Relaxed structures: F-43m LiAlSi(110) on P63/mmc MoSe2(0001)

4 cells of LiAlSi(110) on 10 of MoSe2(0001), with [001] along [1-100]; the film is strained by −1.0% and −3.0% in the plane and +0.9% along its normal. The learned potential PET-MAD placed the film on the substrate, for up to three pairs of terminations. DFT then relaxed up to 6 Å on each side of the interface, with the rest of the substrate held and the rest of the film rigid, and the same atoms of each slab alone.

The interface (44 Al, 44 Li, 40 Mo, 80 Se and 44 Si atoms), relaxed in r2SCAN+rVV10:
252
Lattice="0 5.733 0 -16.5498 0 0 0 0 61.44" pbc="T T F"
Se -14.89 0.955 6.831
Se -11.58 0.955 6.831
Se -8.27 0.955 6.831
Se -4.96 0.955 6.831
Se -1.65 0.955 6.831
Se -16.545 3.822 6.831
Se -13.235 3.822 6.831
Se -9.925 3.822 6.831
Se -6.615 3.822 6.831
Se -3.305 3.822 6.831
Mo -16.547 1.91 8.486
Mo -13.237 1.91 8.486
Mo -9.927 1.91 8.486
Mo -6.617 1.91 8.486
Mo -3.307 1.91 8.486
Mo -14.892 4.777 8.486
Mo -11.582 4.777 8.486
Mo -8.272 4.777 8.486
Mo -4.962 4.777 8.486
Mo -1.652 4.777 8.486
Se -14.892 0.954 10.134
Se -11.582 0.954 10.134
Se -8.273 0.954 10.134
Se -4.963 0.954 10.134
Se -1.653 0.954 10.134
Se -16.547 3.821 10.134
Se -13.237 3.821 10.134
Se -9.928 3.821 10.134
Se -6.617 3.821 10.134
Se -3.308 3.821 10.134
Se -13.24 1.911 13.419
Se -9.93 1.911 13.419
Se -6.62 1.911 13.419
Se -3.31 1.911 13.419
Se 0 1.911 13.419
Se -14.895 4.777 13.419
Se -11.585 4.777 13.419
Se -8.275 4.777 13.419
Se -4.965 4.777 13.419
Se -1.655 4.777 13.419
Mo -14.895 0.956 15.079
Mo -11.585 0.956 15.079
Mo -8.275 0.956 15.079
Mo -4.965 0.956 15.079
Mo -1.655 0.956 15.079
Mo -13.24 3.822 15.079
Mo -9.93 3.822 15.079
Mo -6.62 3.822 15.079
Mo -3.31 3.822 15.079
Mo 0 3.822 15.079
Se -13.24 1.911 16.738
Se -9.93 1.911 16.738
Se -6.62 1.911 16.738
Se -3.31 1.911 16.738
Se 0 1.911 16.738
Se -14.895 4.777 16.738
Se -11.585 4.777 16.738
Se -8.275 4.777 16.738
Se -4.965 4.777 16.738
Se -1.655 4.777 16.738
Se -14.895 0.956 19.982
Se -11.585 0.956 19.982
Se -8.275 0.956 19.982
Se -4.965 0.956 19.982
Se -1.655 0.956 19.982
Se -13.24 3.822 19.982
Se -9.93 3.822 19.982
Se -6.62 3.822 19.982
Se -3.31 3.822 19.982
Se 0 3.822 19.982
Mo -13.24 1.911 21.642
Mo -9.93 1.911 21.642
Mo -6.62 1.911 21.642
Mo -3.31 1.911 21.642
Mo 0 1.911 21.642
Mo -14.895 4.777 21.642
Mo -11.585 4.777 21.642
Mo -8.275 4.777 21.642
Mo -4.965 4.777 21.642
Mo -1.655 4.777 21.642
Se -14.895 0.956 23.301
Se -11.585 0.956 23.301
Se -8.275 0.956 23.301
Se -4.965 0.956 23.301
Se -1.655 0.956 23.301
Se -13.24 3.822 23.301
Se -9.93 3.822 23.301
Se -6.62 3.822 23.301
Se -3.31 3.822 23.301
Se 0 3.822 23.301
Se -16.548 1.927 26.527
Se -13.236 1.917 26.525
Se -9.931 1.913 26.525
Se -6.625 1.919 26.522
Se -3.312 1.929 26.526
Se -14.897 4.777 26.539
Se -11.586 4.764 26.542
Se -8.277 4.765 26.54
Se -4.964 4.781 26.537
Se -1.655 4.789 26.536
Mo -14.894 0.967 28.179
Mo -11.585 0.952 28.177
Mo -8.275 0.953 28.175
Mo -4.967 0.972 28.178
Mo -1.655 0.978 28.183
Mo -13.245 3.815 28.201
Mo -9.93 3.809 28.204
Mo -6.618 3.817 28.198
Mo -3.306 3.83 28.195
Mo -0.006 3.828 28.196
Se -16.545 1.912 29.848
Se -13.236 1.902 29.84
Se -9.93 1.894 29.836
Se -6.626 1.905 29.84
Se -3.316 1.914 29.848
Se -4.965 4.799 29.849
Se -14.901 4.793 29.854
Se -11.589 4.775 29.863
Se -8.271 4.776 29.861
Se -1.656 4.809 29.852
Li -3.689 4.065 32.245
Li -16.088 4.138 32.378
Li -11.947 4.234 32.601
Li -7.847 4.233 32.6
Si -14.03 2.632 33.094
Si -9.896 2.636 33.093
Si -5.759 2.633 33.094
Si -1.62 2.618 33.097
Al -16.098 1.478 33.594
Al -11.963 1.493 33.605
Al -7.827 1.492 33.601
Al -3.693 1.474 33.596
Al -14.04 3.946 35.249
Al -5.751 3.947 35.248
Al -1.623 3.943 35.241
Si -16.104 5.369 35.233
Si -11.966 5.376 35.243
Si -7.826 5.376 35.242
Si -3.689 5.369 35.237
Li -14.039 1.101 35.346
Li -9.895 1.105 35.347
Li -5.752 1.102 35.346
Li -1.622 1.097 35.342
Al -9.896 3.949 35.255
Al -16.105 1.117 37.385
Al -11.966 1.122 37.392
Al -7.826 1.122 37.392
Al -3.689 1.115 37.385
Si -14.035 2.563 37.407
Si -9.897 2.564 37.408
Si -5.758 2.563 37.406
Si -1.621 2.563 37.404
Li -16.106 4.012 37.385
Li -11.968 4.011 37.389
Li -7.825 4.011 37.388
Li -3.688 4.012 37.386
Li -14.034 1.129 39.504
Li -9.896 1.129 39.504
Li -5.759 1.129 39.504
Li -1.621 1.129 39.504
Al -14.034 3.98 39.503
Al -9.896 3.98 39.503
Al -5.759 3.98 39.503
Al -1.621 3.98 39.503
Si -16.103 5.418 39.503
Si -11.965 5.418 39.503
Si -7.828 5.418 39.503
Si -3.69 5.418 39.503
Al -16.102 1.114 41.612
Al -11.965 1.114 41.612
Al -7.828 1.114 41.612
Al -3.69 1.114 41.612
Si -14.034 2.552 41.612
Si -9.896 2.552 41.612
Si -5.759 2.552 41.612
Si -1.622 2.552 41.612
Li -16.102 3.996 41.612
Li -11.965 3.996 41.612
Li -7.828 3.996 41.612
Li -3.69 3.996 41.612
Li -14.034 1.129 43.721
Li -9.896 1.129 43.721
Li -5.759 1.129 43.721
Li -1.621 1.129 43.721
Al -14.034 3.98 43.721
Al -9.896 3.98 43.721
Al -5.759 3.98 43.721
Al -1.621 3.98 43.721
Si -16.103 5.418 43.721
Si -11.965 5.418 43.721
Si -7.828 5.418 43.721
Si -3.69 5.418 43.721
Al -16.102 1.114 45.83
Al -11.965 1.114 45.83
Al -7.828 1.114 45.83
Al -3.69 1.114 45.83
Si -14.034 2.552 45.83
Si -9.896 2.552 45.83
Si -5.759 2.552 45.83
Si -1.622 2.552 45.83
Li -16.102 3.996 45.83
Li -11.965 3.996 45.83
Li -7.828 3.996 45.83
Li -3.69 3.996 45.83
Li -14.034 1.129 47.938
Li -9.896 1.129 47.938
Li -5.759 1.129 47.938
Li -1.621 1.129 47.938
Al -14.034 3.98 47.938
Al -9.896 3.98 47.938
Al -5.759 3.98 47.938
Al -1.621 3.98 47.938
Si -16.103 5.418 47.938
Si -11.965 5.418 47.938
Si -7.828 5.418 47.938
Si -3.69 5.418 47.938
Al -16.101 1.122 50.037
Al -11.963 1.122 50.037
Al -7.826 1.122 50.037
Al -3.688 1.122 50.037
Si -14.032 2.564 50.019
Si -9.895 2.564 50.019
Si -5.757 2.564 50.019
Si -1.62 2.564 50.019
Li -16.101 4.001 50.033
Li -11.964 4.001 50.033
Li -7.826 4.001 50.033
Li -3.689 4.001 50.033
Li -14.033 1.103 52.093
Li -9.896 1.103 52.093
Li -5.758 1.103 52.093
Li -1.621 1.103 52.093
Si -16.099 5.379 52.141
Si -11.962 5.379 52.141
Si -7.824 5.379 52.141
Si -3.687 5.379 52.141
Al -14.03 3.929 52.19
Al -9.893 3.929 52.19
Al -5.755 3.929 52.19
Al -1.618 3.929 52.19
Al -16.102 1.514 53.762
Al -11.965 1.514 53.762
Al -7.827 1.514 53.762
Al -3.69 1.514 53.762
Si -14.034 2.616 54.335
Si -9.897 2.616 54.335
Si -5.759 2.616 54.335
Si -1.622 2.616 54.335
Li -16.102 4.205 54.585
Li -11.964 4.205 54.585
Li -7.827 4.205 54.585
Li -3.689 4.205 54.585

The strained slab of F-43m LiAlSi(110) alone (44 Al, 44 Li and 44 Si atoms), relaxed in r2SCAN+rVV10:
132
Lattice="0 5.733 0 -16.5498 0 0 0 0 35.84" pbc="T T F"
Li -16.105 4.224 7.01
Li -11.967 4.224 7.009
Li -7.83 4.224 7.009
Li -3.692 4.224 7.01
Si -14.037 2.642 7.277
Si -9.899 2.642 7.277
Si -5.761 2.642 7.277
Si -1.624 2.642 7.277
Al -16.105 1.518 7.841
Al -11.968 1.518 7.841
Al -7.83 1.518 7.842
Al -3.693 1.518 7.841
Al -14.036 3.955 9.445
Al -9.899 3.955 9.445
Al -5.761 3.955 9.445
Al -1.624 3.955 9.445
Si -16.105 5.394 9.473
Si -11.967 5.394 9.473
Si -7.83 5.394 9.473
Si -3.693 5.394 9.473
Li -14.037 1.112 9.553
Li -9.899 1.112 9.553
Li -5.762 1.112 9.553
Li -1.624 1.112 9.553
Al -16.105 1.14 11.607
Al -11.968 1.14 11.607
Al -7.83 1.14 11.607
Al -3.693 1.14 11.607
Si -14.036 2.58 11.605
Si -9.899 2.58 11.605
Si -5.761 2.58 11.605
Si -1.624 2.58 11.605
Li -16.105 4.021 11.605
Li -11.968 4.021 11.605
Li -7.83 4.021 11.605
Li -3.693 4.021 11.605
Li -14.037 1.149 13.707
Li -9.899 1.149 13.707
Li -5.762 1.149 13.707
Li -1.625 1.149 13.707
Al -14.037 3.999 13.706
Al -9.899 3.999 13.706
Al -5.762 3.999 13.706
Al -1.625 3.999 13.706
Si -16.106 5.437 13.707
Si -11.968 5.437 13.707
Si -7.831 5.437 13.707
Si -3.693 5.437 13.707
Al -16.106 1.133 15.815
Al -11.968 1.133 15.815
Al -7.831 1.133 15.815
Al -3.693 1.133 15.815
Si -14.037 2.571 15.815
Si -9.9 2.571 15.815
Si -5.762 2.571 15.815
Si -1.625 2.571 15.815
Li -16.106 4.015 15.815
Li -11.968 4.015 15.815
Li -7.831 4.015 15.815
Li -3.693 4.015 15.815
Li -14.037 1.149 17.924
Li -9.899 1.149 17.924
Li -5.762 1.149 17.924
Li -1.625 1.149 17.924
Al -14.037 3.999 17.924
Al -9.899 3.999 17.924
Al -5.762 3.999 17.924
Al -1.625 3.999 17.924
Si -16.106 5.437 17.924
Si -11.968 5.437 17.924
Si -7.831 5.437 17.924
Si -3.693 5.437 17.924
Al -16.106 1.133 20.033
Al -11.968 1.133 20.033
Al -7.831 1.133 20.033
Al -3.693 1.133 20.033
Si -14.037 2.571 20.033
Si -9.9 2.571 20.033
Si -5.762 2.571 20.033
Si -1.625 2.571 20.033
Li -16.106 4.015 20.033
Li -11.968 4.015 20.033
Li -7.831 4.015 20.033
Li -3.693 4.015 20.033
Li -14.037 1.149 22.142
Li -9.899 1.149 22.142
Li -5.762 1.149 22.142
Li -1.625 1.149 22.142
Al -14.037 3.999 22.141
Al -9.899 3.999 22.141
Al -5.762 3.999 22.141
Al -1.625 3.999 22.141
Si -16.106 5.437 22.141
Si -11.968 5.437 22.141
Si -7.831 5.437 22.141
Si -3.693 5.437 22.141
Al -16.104 1.141 24.241
Al -11.966 1.141 24.241
Al -7.829 1.141 24.241
Al -3.691 1.141 24.241
Si -14.035 2.583 24.222
Si -9.898 2.583 24.222
Si -5.76 2.583 24.222
Si -1.623 2.583 24.222
Li -16.105 4.02 24.236
Li -11.967 4.02 24.236
Li -7.83 4.02 24.236
Li -3.692 4.02 24.236
Li -14.037 1.122 26.296
Li -9.899 1.122 26.296
Li -5.762 1.122 26.296
Li -1.624 1.122 26.296
Si -16.103 5.398 26.344
Si -11.965 5.398 26.344
Si -7.828 5.398 26.344
Si -3.69 5.398 26.344
Al -14.034 3.948 26.393
Al -9.896 3.948 26.393
Al -5.759 3.948 26.393
Al -1.621 3.948 26.393
Al -16.105 1.533 27.965
Al -11.968 1.533 27.965
Al -7.83 1.533 27.965
Al -3.693 1.533 27.965
Si -14.037 2.635 28.538
Si -9.9 2.635 28.538
Si -5.762 2.635 28.538
Si -1.625 2.635 28.538
Li -16.105 4.224 28.788
Li -11.967 4.224 28.788
Li -7.83 4.224 28.788
Li -3.693 4.224 28.788
